Relaxed structures: F-43m CdSe(110) on I4/mmm CsAuCl3(112)

3 cells of CdSe(110) on 1 of CsAuCl3(112), with [1-1-2] along [11-1]; the film is strained by −0.1% and −2.1% in the plane and +1.1% along its normal. The learned potential PET-MAD placed the film on the substrate, for up to three pairs of terminations. DFT then relaxed up to 6 Å on each side of the interface, with the rest of the substrate held and the rest of the film rigid, and the same atoms of each slab alone.

The interface (12 Au, 33 Cd, 36 Cl, 12 Cs and 33 Se atoms), relaxed in r2SCAN+rVV10:
126
Lattice="7.4756 0 0 0 10.3613 0 0 0 60.48" pbc="T T F"
Cl 6.343 5.174 7.529
Cl 2.501 0 7.552
Au 4.325 0 9.015
Cl 4.383 2.367 9.02
Au 4.557 5.177 8.983
Cl 4.383 7.991 9.024
Cs 0.665 2.608 9.259
Cs 0.665 7.751 9.254
Cl 2.778 5.175 10.47
Cl 6.052 0.001 10.602
Cl 6.422 5.183 11.211
Cl 2.251 10.356 11.278
Au 0.59 0 12.876
Cs 4.328 2.59 12.876
Cl 0.59 2.828 12.876
Au 0.59 5.181 12.876
Cl 0.59 7.533 12.876
Cs 4.328 7.771 12.876
Cl 6.399 0 14.478
Cl 2.221 5.181 14.572
Cl 2.55 0 14.915
Cl 5.847 5.181 15.008
Au 4.181 0 16.611
Cl 4.181 2.353 16.611
Cs 0.443 2.59 16.611
Au 4.181 5.181 16.611
Cs 0.443 7.771 16.611
Cl 4.181 8.009 16.611
Cl 2.514 5.181 18.213
Cl 5.811 0 18.306
Cl 6.14 5.181 18.649
Cl 1.962 0 18.743
Au 0.295 0 20.345
Cs 4.033 2.59 20.345
Cl 0.295 2.828 20.345
Au 0.295 5.181 20.345
Cl 0.295 7.533 20.345
Cs 4.033 7.771 20.345
Cl 6.104 0 21.948
Cl 1.925 5.181 22.041
Cl 2.255 0 22.384
Cl 5.552 5.181 22.478
Cs 0.175 2.565 24.047
Cl 3.905 7.989 24.019
Cl 3.901 2.36 24.081
Au 3.907 5.183 24.099
Cs 0.164 7.776 24.076
Au 3.901 10.354 24.072
Cl 2.205 5.188 25.663
Cl 5.577 10.33 25.726
Cl 5.901 5.193 26.309
Cl 1.683 10.2 26.46
Cs 3.785 7.741 27.533
Cs 3.848 2.554 27.648
Cl 0.162 2.713 27.617
Au 0.084 5.043 27.957
Au 7.46 10.321 28.051
Cl 7.364 7.369 28.421
Cl 5.473 0.072 29.287
Cl 1.95 4.929 29.392
Se 1.488 0.551 30.642
Se 6.055 3.918 30.747
Se 3.816 7.428 30.961
Cd 0.995 3.064 31.193
Cd 6.182 6.453 31.275
Cd 3.804 9.969 31.417
Cd 0.293 10.149 32.873
Cd 5.072 3.241 33.077
Se 2.527 3.944 33.146
Cd 2.669 6.564 33.119
Se 0.201 7.51 33.102
Se 5.275 0.616 33.268
Se 1.384 0.507 35.229
Se 6.347 4.043 35.269
Cd 6.419 6.682 35.281
Se 3.897 7.449 35.292
Cd 3.89 10.078 35.333
Cd 1.351 3.135 35.361
Se 5.149 0.561 37.47
Cd 5.161 3.191 37.471
Se 2.657 4.014 37.47
Cd 2.669 6.645 37.471
Se 0.165 7.468 37.47
Cd 0.177 10.098 37.471
Se 1.411 0.561 39.655
Cd 1.423 3.191 39.656
Se 6.395 4.014 39.655
Cd 6.407 6.645 39.656
Se 3.903 7.468 39.655
Cd 3.915 10.098 39.656
Se 5.149 0.561 41.839
Cd 5.161 3.191 41.84
Se 2.657 4.014 41.839
Cd 2.669 6.645 41.84
Se 0.165 7.468 41.839
Cd 0.177 10.098 41.84
Se 1.411 0.561 44.023
Cd 1.423 3.191 44.024
Se 6.395 4.014 44.023
Cd 6.407 6.645 44.024
Se 3.903 7.468 44.023
Cd 3.915 10.098 44.024
Se 5.149 0.561 46.207
Cd 5.161 3.191 46.208
Se 2.657 4.014 46.207
Cd 2.669 6.645 46.208
Se 0.165 7.468 46.207
Cd 0.177 10.098 46.208
Cd 1.379 3.171 48.335
Cd 6.363 6.625 48.335
Cd 3.871 10.079 48.335
Se 1.367 0.538 48.428
Se 6.35 3.992 48.428
Se 3.859 7.446 48.428
Se 5.139 0.55 50.505
Se 2.647 4.003 50.505
Se 0.155 7.457 50.505
Cd 5.156 3.18 50.692
Cd 2.664 6.634 50.692
Cd 0.172 10.087 50.692
Cd 1.016 2.93 52.197
Cd 6 6.383 52.197
Cd 3.508 9.837 52.197
Se 1.26 0.476 52.948
Se 6.244 3.93 52.948
Se 3.752 7.384 52.948

The strained slab of F-43m CdSe(110) alone (33 Cd and 33 Se atoms), relaxed in r2SCAN+rVV10:
66
Lattice="7.4756 0 0 0 10.3613 0 0 0 35.84" pbc="T T F"
Se 1.276 0.457 6.811
Se 6.26 3.91 6.811
Se 3.768 7.364 6.811
Cd 1.034 2.912 7.556
Cd 6.018 6.366 7.556
Cd 3.526 9.819 7.556
Cd 5.169 3.165 9.066
Cd 2.677 6.619 9.066
Cd 0.185 10.073 9.066
Se 5.149 0.534 9.253
Se 2.657 3.988 9.253
Se 0.165 7.441 9.253
Se 1.375 0.518 11.333
Se 6.359 3.972 11.333
Se 3.867 7.426 11.333
Cd 1.391 3.152 11.422
Cd 6.375 6.606 11.422
Cd 3.883 10.059 11.422
Se 5.153 0.544 13.552
Cd 5.165 3.174 13.553
Se 2.661 3.998 13.552
Cd 2.673 6.628 13.553
Se 0.169 7.452 13.552
Cd 0.181 10.082 13.553
Se 1.415 0.544 15.737
Cd 1.427 3.174 15.738
Se 6.399 3.998 15.737
Cd 6.411 6.628 15.738
Se 3.907 7.452 15.737
Cd 3.919 10.082 15.738
Se 5.153 0.544 17.921
Cd 5.165 3.174 17.922
Se 2.661 3.998 17.921
Cd 2.673 6.628 17.922
Se 0.169 7.452 17.921
Cd 0.181 10.082 17.922
Se 1.415 0.544 20.105
Cd 1.427 3.174 20.106
Se 6.399 3.998 20.105
Cd 6.411 6.628 20.106
Se 3.907 7.452 20.105
Cd 3.919 10.082 20.106
Se 5.153 0.544 22.289
Cd 5.165 3.174 22.29
Se 2.661 3.998 22.289
Cd 2.673 6.628 22.29
Se 0.169 7.452 22.289
Cd 0.181 10.082 22.29
Cd 1.383 3.155 24.417
Cd 6.367 6.609 24.417
Cd 3.875 10.063 24.417
Se 1.371 0.522 24.51
Se 6.354 3.975 24.51
Se 3.863 7.429 24.51
Se 5.143 0.533 26.587
Se 2.651 3.987 26.587
Se 0.159 7.441 26.587
Cd 5.16 3.163 26.774
Cd 2.668 6.617 26.774
Cd 0.176 10.071 26.774
Cd 1.02 2.913 28.279
Cd 6.004 6.367 28.279
Cd 3.512 9.821 28.279
Se 1.264 0.46 29.029
Se 6.248 3.913 29.029
Se 3.756 7.367 29.029
